Relaxed structures: Pnma IrGe(101) on P63/mmc Mg(0001)

4 cells of IrGe(101) on 14 of Mg(0001), with [10-1] along [5-4-10]; the film is strained by +1.4% and −0.7% in the plane and −0.2% along its normal. The learned potential PET-MAD placed the film on the substrate, for up to three pairs of terminations. DFT then relaxed up to 6 Å on each side of the interface, with the rest of the substrate held and the rest of the film rigid, and the same atoms of each slab alone.

The interface (48 Ge, 48 Ir and 70 Mg atoms), relaxed in r2SCAN+rVV10:
166
Lattice="-1.5709 8.1625 0 -14.1379 -2.7208 0 0 0 38.4" pbc="T T F"
Mg -12.567 -1.814 7.493
Mg -9.425 -1.814 7.493
Mg -14.138 0.907 7.493
Mg -10.996 0.907 7.493
Mg -7.854 0.907 7.493
Mg -4.713 0.907 7.493
Mg -1.571 0.907 7.493
Mg -12.567 3.628 7.493
Mg -9.425 3.628 7.493
Mg -6.283 3.628 7.493
Mg -3.142 3.628 7.493
Mg -7.854 6.349 7.493
Mg -4.713 6.349 7.493
Mg -1.571 6.349 7.493
Mg -14.137 -0.908 10.11
Mg -10.995 -0.908 10.11
Mg -7.853 -0.908 10.11
Mg -12.566 1.813 10.11
Mg -9.424 1.813 10.11
Mg -6.282 1.813 10.11
Mg -3.141 1.813 10.11
Mg -14.137 4.534 10.11
Mg -10.995 4.534 10.11
Mg -7.853 4.534 10.11
Mg -4.711 4.534 10.11
Mg -1.57 4.534 10.11
Mg -6.282 7.254 10.11
Mg -3.14 7.254 10.11
Mg -12.567 -1.814 12.707
Mg -9.425 -1.814 12.707
Mg -14.138 0.907 12.707
Mg -10.996 0.907 12.707
Mg -7.854 0.907 12.707
Mg -4.713 0.907 12.707
Mg -1.571 0.907 12.707
Mg -12.567 3.628 12.707
Mg -9.425 3.628 12.707
Mg -6.284 3.628 12.707
Mg -3.142 3.628 12.707
Mg -7.854 6.349 12.707
Mg -4.713 6.349 12.707
Mg -1.571 6.349 12.707
Mg -12.607 1.861 15.115
Mg -9.441 1.902 15.144
Mg -10.959 -0.864 15.197
Mg -7.817 -0.922 15.212
Mg -6.222 1.757 15.214
Mg -1.62 4.566 15.248
Mg -14.106 -0.872 15.315
Mg -3.086 1.806 15.317
Mg -14.195 4.465 15.299
Mg -7.808 4.544 15.302
Mg -4.699 4.526 15.329
Mg -6.232 7.223 15.265
Mg -11.073 4.531 15.377
Mg -3.145 7.264 15.5
Mg -12.336 -1.909 17.616
Mg -8.052 0.998 17.577
Mg -11.143 1.159 17.584
Mg -9.365 -1.633 17.747
Mg -14.055 1.381 17.749
Mg -6.272 3.286 17.796
Mg -3.047 3.582 17.877
Mg -9.269 3.764 17.858
Mg -7.956 6.504 17.893
Mg -4.108 0.512 17.966
Mg -1.03 0.985 18.159
Mg -4.961 5.932 18.322
Mg -1.725 6.415 18.492
Mg -12.307 4.089 18.645
Ge -13.193 -0.355 19.605
Ge -6.176 0.985 19.579
Ge -9.675 0.367 19.664
Ge -2.792 1.847 19.853
Ir -8.07 2.457 20.001
Ir -4.917 3.112 20.044
Ir -11.914 1.684 20.112
Ir -1.152 3.734 20.077
Ir -14.483 5.394 20.103
Ir -6.714 7.031 20.116
Ir -3.709 7.545 20.119
Ge -6.89 4.648 20.215
Ge -10.272 3.559 20.34
Ge -3.311 5.024 20.314
Ir -10.828 6 20.321
Ge -13.938 3.039 20.437
Ir -12.168 3.875 21.941
Ir -8.673 4.537 21.937
Ir -5.143 5.262 21.945
Ge -11.125 -1.856 22.006
Ge -7.499 -1.183 21.961
Ir -13.217 -0.56 21.989
Ir -9.613 0.121 22.02
Ir -6.082 0.843 21.984
Ir -1.684 5.877 21.952
Ge -0.454 0.141 22.064
Ir -2.453 1.48 22.131
Ge -3.954 -0.429 22.189
Ge -11.731 1.472 22.711
Ge -8.159 2.165 22.692
Ge -4.687 2.89 22.715
Ge -1.129 3.573 22.786
Ge -13.89 3.232 23.661
Ge -10.376 3.925 23.696
Ge -6.851 4.573 23.66
Ge -3.349 5.26 23.706
Ge -12.973 -1.577 24.324
Ge -9.431 -0.898 24.334
Ge -5.931 -0.208 24.316
Ge -2.364 0.415 24.428
Ir -13.422 0.866 24.408
Ir -9.895 1.557 24.371
Ir -6.371 2.226 24.415
Ir -2.861 2.886 24.422
Ir -12.45 5.27 24.366
Ir -8.927 5.932 24.361
Ir -5.432 6.594 24.409
Ir -1.833 7.277 24.384
Ir -11.312 -0.693 26.091
Ir -7.777 -0.013 26.091
Ir -4.243 0.668 26.091
Ir -0.709 1.348 26.091
Ir -13.872 3.079 26.145
Ir -10.337 3.76 26.145
Ir -6.803 4.44 26.145
Ir -3.268 5.12 26.145
Ge -11.784 1.752 26.206
Ge -8.249 2.433 26.206
Ge -4.715 3.113 26.206
Ge -1.18 3.793 26.206
Ge -12.433 5.109 26.886
Ge -8.899 5.789 26.886
Ge -5.364 6.47 26.886
Ge -1.83 7.15 26.886
Ge -13.025 -1.319 27.783
Ge -9.49 -0.639 27.783
Ge -5.956 0.041 27.783
Ge -2.421 0.722 27.783
Ir -11.581 0.689 28.486
Ir -8.046 1.37 28.486
Ir -4.512 2.05 28.486
Ge -13.677 2.062 28.502
Ge -10.143 2.742 28.502
Ir -0.977 2.73 28.486
Ge -6.608 3.422 28.502
Ge -3.074 4.103 28.502
Ir -14.152 4.511 28.597
Ir -10.617 5.192 28.597
Ir -7.083 5.872 28.597
Ir -3.549 6.552 28.597
Ir -12.027 3.007 30.068
Ir -8.493 3.687 30.068
Ir -4.958 4.367 30.068
Ir -1.424 5.047 30.068
Ir -13.031 -1.335 30.232
Ir -9.496 -0.655 30.232
Ir -5.962 0.025 30.232
Ir -2.427 0.705 30.232
Ge -12.497 5.418 30.383
Ge -8.962 6.098 30.383
Ge -5.428 6.778 30.383
Ge -1.893 7.458 30.383
Ge -11.592 0.703 30.931
Ge -8.058 1.383 30.931
Ge -4.523 2.063 30.931
Ge -0.989 2.743 30.931

The strained slab of Pnma IrGe(101) alone (48 Ge and 48 Ir atoms), relaxed in r2SCAN+rVV10:
96
Lattice="-1.5709 8.1625 0 -14.1379 -2.7208 0 0 0 25.6" pbc="T T F"
Ge -13.136 -0.658 7.155
Ge -9.598 0.001 7.157
Ge -6.068 0.702 7.155
Ge -2.529 1.362 7.157
Ge -13.797 2.772 7.732
Ge -10.266 3.468 7.715
Ge -6.728 4.133 7.732
Ge -3.196 4.828 7.715
Ir -11.681 1.372 7.829
Ir -8.174 2.047 7.829
Ir -4.612 2.733 7.829
Ir -1.104 3.408 7.829
Ir -14.27 5.23 8.127
Ir -10.735 5.904 8.129
Ir -7.201 6.591 8.127
Ir -3.666 7.265 8.129
Ir -12.153 3.748 9.432
Ir -8.617 4.429 9.432
Ir -5.085 5.109 9.431
Ir -1.548 5.789 9.432
Ge -11.058 -1.947 9.647
Ge -7.52 -1.266 9.647
Ir -13.156 -0.559 9.583
Ge -3.989 -0.587 9.647
Ir -9.62 0.112 9.592
Ge -0.451 0.094 9.647
Ir -6.087 0.802 9.583
Ir -2.551 1.473 9.592
Ge -11.704 1.425 10.289
Ge -8.172 2.104 10.289
Ge -4.635 2.785 10.289
Ge -1.103 3.465 10.289
Ge -13.872 3.163 11.192
Ge -10.338 3.844 11.191
Ge -6.803 4.523 11.192
Ge -3.269 5.204 11.191
Ge -12.95 -1.633 11.889
Ge -9.415 -0.955 11.889
Ge -5.881 -0.272 11.889
Ge -2.346 0.406 11.889
Ir -12.43 5.18 11.912
Ir -8.893 5.861 11.912
Ir -5.361 6.54 11.912
Ir -1.824 7.221 11.912
Ir -13.423 0.824 11.981
Ir -9.888 1.505 11.984
Ir -6.354 2.184 11.981
Ir -2.819 2.865 11.984
Ir -11.288 -0.737 13.636
Ir -7.754 -0.057 13.636
Ir -4.219 0.623 13.636
Ir -0.685 1.303 13.636
Ir -13.848 3.035 13.69
Ir -10.314 3.715 13.69
Ir -6.779 4.396 13.69
Ir -3.244 5.076 13.69
Ge -11.76 1.708 13.751
Ge -8.225 2.388 13.751
Ge -4.691 3.068 13.751
Ge -1.157 3.749 13.751
Ge -12.409 5.065 14.431
Ge -8.875 5.745 14.431
Ge -5.34 6.425 14.431
Ge -1.806 7.105 14.431
Ge -13.001 -1.363 15.328
Ge -9.467 -0.683 15.328
Ge -5.932 -0.003 15.328
Ge -2.398 0.677 15.328
Ir -11.557 0.645 16.031
Ir -8.023 1.325 16.031
Ge -13.654 2.017 16.047
Ir -4.488 2.005 16.031
Ge -10.119 2.698 16.047
Ir -0.954 2.686 16.031
Ge -6.585 3.378 16.047
Ge -3.05 4.058 16.047
Ir -14.128 4.467 16.142
Ir -10.594 5.147 16.142
Ir -7.059 5.827 16.142
Ir -3.525 6.508 16.142
Ir -12.004 2.962 17.613
Ir -8.469 3.643 17.613
Ir -4.935 4.323 17.613
Ir -1.4 5.003 17.613
Ir -13.007 -1.38 17.777
Ir -9.473 -0.7 17.777
Ir -5.938 -0.019 17.777
Ir -2.404 0.661 17.777
Ge -12.473 5.373 17.928
Ge -8.938 6.053 17.928
Ge -5.404 6.734 17.928
Ge -1.869 7.414 17.928
Ge -11.569 0.658 18.476
Ge -8.034 1.339 18.476
Ge -4.5 2.019 18.476
Ge -0.965 2.699 18.476
